Relaxed structures: P4/mcc TaTe4(100) on R-3m SrCN2(01-12)

3 cells of TaTe4(100) on 6 of SrCN2(01-12), with [001] along [20-2-1]; the film is strained by −0.8% and −2.0% in the plane and +0.5% along its normal. The learned potential PET-MAD placed the film on the substrate, for up to three pairs of terminations. DFT then relaxed up to 6 Å on each side of the interface, with the rest of the substrate held and the rest of the film rigid, and the same atoms of each slab alone.

The interface (36 C, 72 N, 36 Sr, 12 Ta and 48 Te atoms), relaxed in r2SCAN+rVV10:
204
Lattice="3.9522 5.533 0 -15.8087 11.066 0 0 0 43.2" pbc="T T F"
N 0.002 2.302 6.797
N -7.903 7.835 6.797
N -3.95 7.835 6.797
N 0.002 7.835 6.797
N -11.855 13.368 6.797
N -7.903 13.368 6.797
C 0.003 1.136 7.15
Sr -1.973 3.843 7.194
Sr 1.979 3.843 7.194
C -7.902 6.669 7.15
C -3.95 6.669 7.15
C 0.003 6.669 7.15
Sr -9.877 9.376 7.194
Sr -5.925 9.376 7.194
Sr -1.973 9.376 7.194
C -11.854 12.202 7.15
C -7.902 12.202 7.15
Sr -9.877 14.909 7.194
N -3.949 5.491 7.533
N 0.003 5.491 7.533
N -11.853 11.024 7.533
N -7.901 11.024 7.533
N -3.949 11.024 7.533
N -11.853 16.557 7.533
N -1.977 3.756 9.758
N 1.975 3.756 9.758
N -9.881 9.289 9.758
N -5.929 9.289 9.758
N -1.977 9.289 9.758
N -9.881 14.822 9.758
C -1.977 2.625 10.233
Sr -3.952 5.396 10.194
Sr 0.001 5.396 10.194
C -9.882 8.158 10.233
C -5.929 8.158 10.233
C -1.977 8.158 10.233
Sr -11.856 10.929 10.194
Sr -7.904 10.929 10.194
Sr -3.952 10.929 10.194
C -13.834 13.691 10.233
C -9.882 13.691 10.233
Sr -11.856 16.462 10.194
N -1.977 1.496 10.713
N -9.881 7.029 10.713
N -5.929 7.029 10.713
N -1.977 7.029 10.713
N -13.833 12.562 10.713
N -9.881 12.562 10.713
N -3.952 5.188 12.827
N 0 5.188 12.827
N -11.857 10.721 12.827
N -7.904 10.721 12.827
N -3.952 10.721 12.827
N -11.857 16.254 12.827
C -3.952 4.065 13.335
C 0 4.065 13.335
Sr -5.928 6.832 13.335
Sr -1.976 6.832 13.335
Sr 1.976 6.832 13.335
C -11.857 9.598 13.335
C -7.904 9.598 13.335
C -3.952 9.598 13.335
Sr -13.833 12.364 13.335
Sr -9.88 12.364 13.335
Sr -5.928 12.364 13.335
C -11.857 15.131 13.335
N -3.952 2.942 13.843
N 0 2.942 13.843
N -11.857 8.475 13.843
N -7.904 8.475 13.843
N -3.952 8.475 13.843
N -11.857 14.008 13.843
N -5.928 6.599 15.945
N -1.976 6.599 15.945
N 1.976 6.599 15.945
N -13.833 12.132 15.945
N -9.88 12.132 15.945
N -5.928 12.132 15.945
Sr 0 2.71 16.453
C -5.928 5.476 16.453
C -1.976 5.476 16.453
C 1.976 5.476 16.453
Sr -7.904 8.243 16.453
Sr -3.952 8.243 16.453
Sr 0 8.243 16.453
C -13.833 11.009 16.453
C -9.88 11.009 16.453
C -5.928 11.009 16.453
Sr -11.857 13.776 16.453
Sr -7.904 13.776 16.453
N -5.928 4.354 16.961
N -1.976 4.354 16.961
N 1.976 4.354 16.961
N -13.833 9.887 16.961
N -9.88 9.887 16.961
N -5.928 9.887 16.961
N -11.897 13.544 19.046
N -0.022 2.508 19.075
N -7.864 8.02 19.063
N -3.927 8.072 19.073
N -0.007 8.079 19.066
N -7.886 13.493 19.069
C 0.004 1.364 19.524
C -0.007 6.933 19.515
C -11.883 12.386 19.451
Sr -9.907 15.141 19.533
Sr 1.962 4.144 19.589
Sr -5.899 4.168 19.595
Sr -1.985 4.17 19.57
C -7.889 6.905 19.576
C -3.956 6.962 19.605
Sr -9.87 9.632 19.564
Sr -5.906 9.674 19.558
C -7.878 12.374 19.576
N -11.867 11.228 19.861
N 0.033 0.22 19.974
N -0.012 5.791 19.964
N -7.909 5.79 20.096
N -3.99 5.856 20.139
N -7.87 11.252 20.084
N 1.96 4.078 22.237
N -5.883 4.169 22.226
N -1.982 4.211 22.185
N -9.888 9.505 22.206
N -9.916 15.12 22.155
C -1.952 2.983 22.33
N -5.882 9.408 22.264
N -1.923 1.773 22.439
Sr -11.889 11.189 22.415
C -9.908 13.909 22.382
Sr 0.008 0.17 22.575
C 1.979 2.889 22.58
Sr -7.904 5.697 22.649
Sr 0.026 5.777 22.567
C -9.902 8.329 22.588
C -1.948 8.516 22.585
N -9.894 12.706 22.59
Sr -3.893 5.732 22.736
Sr -7.955 11.166 22.654
N -1.971 7.347 22.931
C -5.897 8.379 22.91
N -13.807 12.774 22.894
N -9.91 7.162 22.953
N -5.926 7.319 23.573
Te -1.144 4.109 25.605
Te 1.923 6.077 25.636
Te -3.3 9.716 25.597
Te -8.67 13.621 25.638
Te -11.8 11.646 25.709
Te -6.712 7.994 25.777
Te -9.624 10.093 26.581
Te -0.335 7.699 26.743
Te -5.58 11.364 26.743
Te 1.09 2.538 26.788
Te -4.12 6.161 26.794
Te -10.911 15.172 26.776
Ta -1.614 2.347 27.819
Ta 0.37 5.123 27.834
Ta -6.836 5.963 27.803
Ta -4.821 8.778 27.815
Ta -10.187 12.606 27.847
Ta -12.181 9.809 27.867
Te -7.583 8.629 28.512
Te -2.369 4.968 28.741
Te -7.413 12.68 28.715
Te 3.093 5.281 28.78
Te -2.108 8.908 28.764
Te -12.919 12.431 28.823
Te -4.661 10.723 29.938
Te 0.13 3.201 29.973
Te -5.104 6.855 29.986
Te 0.574 7.067 29.982
Te -10.352 10.61 29.962
Te -9.954 14.491 30.01
Te -1.444 4.351 32.134
Te 2.194 5.93 32.134
Te -6.714 8.04 32.134
Te -3.075 9.619 32.134
Te -11.984 11.729 32.134
Te -8.345 13.308 32.134
Te 1.129 2.521 33.357
Te -4.14 6.209 33.357
Te -0.379 7.766 33.352
Te -9.41 9.898 33.357
Te -5.649 11.454 33.352
Te -10.918 15.143 33.352
Ta -1.601 2.378 34.252
Ta 0.375 5.147 34.251
Ta -6.87 6.067 34.252
Ta -4.895 8.836 34.251
Ta -12.14 9.756 34.252
Ta -10.164 12.524 34.251
Te -2.311 4.962 35.359
Te 3.054 5.324 35.356
Te -7.58 8.65 35.359
Te -2.215 9.013 35.356
Te -12.85 12.339 35.359
Te -7.485 12.701 35.356
Te -0.087 3.383 36.462
Te 0.838 6.898 36.467
Te -5.356 7.072 36.462
Te -4.432 10.587 36.467
Te -10.626 10.761 36.462
Te -9.701 14.276 36.467

The strained slab of P4/mcc TaTe4(100) alone (12 Ta and 48 Te atoms), relaxed in r2SCAN+rVV10:
60
Lattice="3.9522 5.533 0 -15.8087 11.066 0 0 0 24" pbc="T T F"
Te -1.131 4.137 6.583
Te 1.917 6.142 6.583
Te -6.4 7.826 6.583
Te -3.352 9.831 6.583
Te -11.67 11.514 6.583
Te -8.622 13.519 6.583
Te 1.095 2.562 7.686
Te -4.175 6.251 7.686
Te -0.306 7.72 7.687
Te -9.444 9.94 7.686
Te -5.575 11.409 7.687
Te -10.845 15.098 7.687
Ta -1.582 2.373 8.788
Ta 0.394 5.14 8.787
Ta -6.852 6.061 8.788
Ta -4.876 8.829 8.787
Ta -12.122 9.75 8.788
Ta -10.145 12.518 8.787
Te -2.346 5 9.69
Te 3.133 5.279 9.69
Te -7.616 8.689 9.69
Te -2.137 8.967 9.69
Te -12.885 12.377 9.69
Te -7.406 12.656 9.69
Te 0.198 3.193 10.918
Te -5.072 6.882 10.918
Te 0.59 7.088 10.918
Te -10.341 10.571 10.918
Te -4.68 10.777 10.918
Te -9.949 14.465 10.918
Te -1.429 4.346 13.048
Te 2.21 5.925 13.047
Te -6.699 8.035 13.048
Te -3.06 9.614 13.047
Te -11.968 11.724 13.048
Te -8.329 13.303 13.047
Te 1.145 2.515 14.27
Te -4.125 6.204 14.27
Te -0.363 7.761 14.266
Te -9.394 9.893 14.27
Te -5.633 11.449 14.266
Te -10.903 15.138 14.266
Ta -1.585 2.373 15.165
Ta 0.39 5.142 15.165
Ta -6.855 6.062 15.165
Ta -4.879 8.831 15.165
Ta -12.124 9.75 15.165
Ta -10.149 12.519 15.165
Te -2.295 4.957 16.273
Te 3.07 5.319 16.27
Te -7.565 8.645 16.273
Te -2.2 9.008 16.27
Te -12.835 12.334 16.273
Te -7.47 12.696 16.27
Te -0.071 3.378 17.376
Te 0.853 6.893 17.38
Te -5.341 7.067 17.376
Te -4.416 10.582 17.38
Te -10.61 10.756 17.376
Te -9.686 14.271 17.38
